Relaxed structures: Sr2AuAl7

One point defect at a time was put into Sr2AuAl7: Al vacancy (site 4 of 5); Sr interstitial; Au interstitial. The perfect cell has 40 atoms. Its lattice was held, and the atoms relaxed.

Sr2AuAl7 (P4mm), relaxed in r2SCAN:
{"group": "P4mm", "cell": {"a": 4.359, "c": 11.414}, "sites": [["Al", "1a", 0, 0, 0.3996], ["Al", "1b", 0.5, 0.5, 0.1211], ["Al", "1b", 0.5, 0.5, 0.8903], ["Al", "2c", 0, 0.5, 0.2581], ["Al", "2c", 0, 0.5, 0.751], ["Au", "1a", 0, 0, 0.6248], ["Sr", "1a", 0, 0, 0.0024], ["Sr", "1b", 0.5, 0.5, 0.5057]]}

Sr2AuAl7 (P4mm), relaxed in PBEsol:
{"group": "P4mm", "cell": {"a": 4.335, "c": 11.329}, "sites": [["Al", "1a", 0, 0, 0.4011], ["Al", "1b", 0.5, 0.5, 0.1203], ["Al", "1b", 0.5, 0.5, 0.891], ["Al", "2c", 0, 0.5, 0.2585], ["Al", "2c", 0, 0.5, 0.7504], ["Au", "1a", 0, 0, 0.625], ["Sr", "1a", 0, 0, 0.0022], ["Sr", "1b", 0.5, 0.5, 0.5047]]}

A neutral Al vacancy (site 4 of 5) in Sr2AuAl7 (P4mm), 40-atom cell, relaxed in r2SCAN:
{"group": "Imm2", "cell": {"a": 8.719, "b": 8.719, "c": 22.828}, "sites": [["Al", "2a", 0, 0, 0.3708], ["Al", "2a", 0, 0, 0.6241], ["Al", "2a", 0, 0, 0.8708], ["Al", "2b", 0, 0.5, 0.1195], ["Al", "2b", 0, 0.5, 0.372], ["Al", "2b", 0, 0.5, 0.6232], ["Al", "2b", 0, 0.5, 0.8708], ["Al", "4c", 0.2371, 0, 0.0607], ["Al", "4c", 0.2464, 0, 0.5532], ["Al", "4c", 0.2467, 0, 0.9421], ["Al", "4c", 0.2485, 0, 0.4391], ["Al", "4d", 0, 0.2482, 0.3011], ["Al", "4d", 0, 0.2521, 0.7998], ["Al", "8e", 0.2486, 0.256, 0.1242], ["Al", "8e", 0.2489, 0.2489, 0.8712], ["Au", "4d", 0, 0.2494, 0.6872], ["Au", "4d", 0, 0.2659, 0.189], ["Sr", "4c", 0.2459, 0, 0.2426], ["Sr", "4c", 0.2478, 0, 0.7476], ["Sr", "4d", 0, 0.2538, 0.9976], ["Sr", "4d", 0, 0.2547, 0.4991]]}

A neutral Al vacancy (site 4 of 5) in Sr2AuAl7 (P4mm), 40-atom cell, relaxed in PBEsol:
{"group": "Imm2", "cell": {"a": 8.67, "b": 8.67, "c": 22.657}, "sites": [["Al", "2a", 0, 0, 0.1198], ["Al", "2a", 0, 0, 0.3723], ["Al", "2a", 0, 0, 0.6224], ["Al", "2a", 0, 0, 0.8704], ["Al", "2b", 0, 0.5, 0.3705], ["Al", "2b", 0, 0.5, 0.6243], ["Al", "2b", 0, 0.5, 0.8707], ["Al", "4c", 0.2291, 0.5, 0.0613], ["Al", "4c", 0.2463, 0.5, 0.9432], ["Al", "4c", 0.2463, 0.5, 0.5529], ["Al", "4c", 0.248, 0.5, 0.4391], ["Al", "4d", 0, 0.2482, 0.7991], ["Al", "4d", 0, 0.2512, 0.3003], ["Al", "8e", 0.2481, 0.244, 0.1246], ["Al", "8e", 0.2491, 0.2522, 0.8711], ["Au", "4d", 0, 0.237, 0.1884], ["Au", "4d", 0, 0.2499, 0.6868], ["Sr", "4c", 0.2462, 0.5, 0.2435], ["Sr", "4c", 0.2483, 0.5, 0.7479], ["Sr", "4d", 0, 0.2445, 0.997], ["Sr", "4d", 0, 0.2449, 0.4996]]}

A neutral Sr interstitial in Sr2AuAl7 (P4mm), 40-atom cell, relaxed in r2SCAN:
41
Lattice="0 8.719 0 -8.719 0 0 4.3595 4.3595 11.4141" pbc="T T T"
Sr -0.028 0.02 0.036
Sr -4.388 4.379 0.036
Sr -0.028 4.379 0.008
Sr -4.392 8.739 1.169
Al -6.587 2.218 1.313
Al -2.191 2.217 1.311
Al -6.587 6.54 1.313
Al -2.191 6.541 1.311
Al -0.03 2.238 2.9
Al -6.606 4.379 2.901
Al -2.17 4.379 2.899
Al -0.03 6.52 2.9
Al -4.388 2.331 2.965
Al -4.388 6.427 2.965
Al -6.701 8.739 2.966
Al -2.078 8.739 2.964
Au -4.387 4.379 4.328
Au -4.388 8.739 4.292
Au -0.03 8.739 4.328
Au -0.029 4.379 4.408
Sr -2.202 2.204 5.686
Sr 2.147 2.204 5.686
Sr -2.202 6.554 5.686
Sr 2.147 6.554 5.686
Al -4.385 4.379 6.776
Al -4.387 8.739 6.838
Al -0.028 8.739 6.775
Al -0.027 4.379 6.949
Al -2.489 4.379 8.428
Al 2.439 4.379 8.427
Al -0.028 6.843 8.428
Al -0.028 10.634 8.428
Al -4.385 6.575 8.471
Al -2.223 8.739 8.471
Al 2.169 8.739 8.47
Al -4.385 10.902 8.471
Sr -0.023 4.379 9.918
Al -2.22 6.572 10.041
Al 2.167 6.573 10.038
Al -2.22 10.905 10.041
Al 2.167 10.904 10.038

A neutral Au interstitial in Sr2AuAl7 (P4mm), 40-atom cell, relaxed in r2SCAN:
41
Lattice="0 8.719 0 -8.719 0 0 4.3595 4.3595 11.4141" pbc="T T T"
Sr -0.005 0.145 0.186
Sr -0.005 4.214 0.186
Al -6.494 2.18 1.281
Al -2.226 2.18 1.289
Al -6.61 6.539 1.319
Al -2.123 6.539 1.293
Al -4.36 2.18 2.818
Al -6.552 4.37 2.848
Al -2.176 4.375 2.844
Al -4.36 6.539 2.776
Al -6.552 8.709 2.848
Al -2.176 8.703 2.844
Al -0.001 2.18 2.868
Al -0.013 6.539 2.942
Au -4.362 4.408 4.216
Au -4.362 8.671 4.216
Au -0.007 4.329 4.348
Au -0.007 8.749 4.348
Sr -6.46 2.18 5.433
Sr -2.26 2.18 5.457
Sr -2.121 6.539 5.631
Sr 2.111 6.539 5.629
Al -4.37 4.454 6.734
Al -4.37 8.625 6.734
Al -0.007 4.251 6.963
Al -0.007 8.828 6.963
Al -4.325 10.899 8.144
Au 1.214 10.899 8.299
Al -1.127 10.899 8.402
Al -2.39 4.431 8.491
Al 2.373 4.446 8.505
Al -4.352 6.539 8.453
Al 0.028 6.539 8.474
Al -2.39 8.647 8.491
Al 2.373 8.633 8.505
Al -2.168 6.539 10.069
Al 2.182 6.539 10.088
Al -2.738 10.899 10.236
Al 2.741 10.899 10.208
Sr -0.009 8.822 11.267
Sr -0.009 12.976 11.267

A neutral Au interstitial in Sr2AuAl7 (P4mm), 40-atom cell, relaxed in PBEsol:
41
Lattice="0 8.6698 0 -8.6698 0 0 4.3349 4.3349 11.3287" pbc="T T T"
Sr -0.007 0.163 0.198
Sr -0.007 4.172 0.198
Al -6.454 2.167 1.277
Al -2.216 2.167 1.285
Al -6.582 6.502 1.269
Al -2.109 6.502 1.282
Al -4.346 6.502 2.738
Al -4.329 2.167 2.81
Al -2.151 4.35 2.834
Al -6.523 4.359 2.824
Al -6.523 8.646 2.824
Al -2.151 8.655 2.834
Al -0.007 2.167 2.856
Al -0.007 6.502 2.926
Au -4.336 4.39 4.167
Au -4.336 8.615 4.167
Au -0.003 4.304 4.325
Au -0.003 8.701 4.325
Sr -6.419 2.167 5.366
Sr -2.246 2.167 5.448
Sr -2.094 6.502 5.603
Sr 2.095 6.502 5.592
Al -4.344 4.456 6.655
Al -4.344 8.549 6.655
Al 0.004 4.212 6.909
Al 0.004 8.793 6.909
Al -4.372 10.837 8.003
Au 1.256 10.837 8.227
Al -2.378 4.408 8.421
Al 2.36 4.446 8.439
Al -4.325 6.502 8.404
Al 0.035 6.502 8.406
Al -2.378 8.597 8.421
Al 2.36 8.559 8.439
Al -1.087 10.837 8.412
Al -2.145 6.502 10.007
Al 2.163 6.502 10.039
Al -2.843 10.837 10.129
Al 2.771 10.837 10.148
Sr -0.007 8.773 11.196
Sr -0.007 12.901 11.196
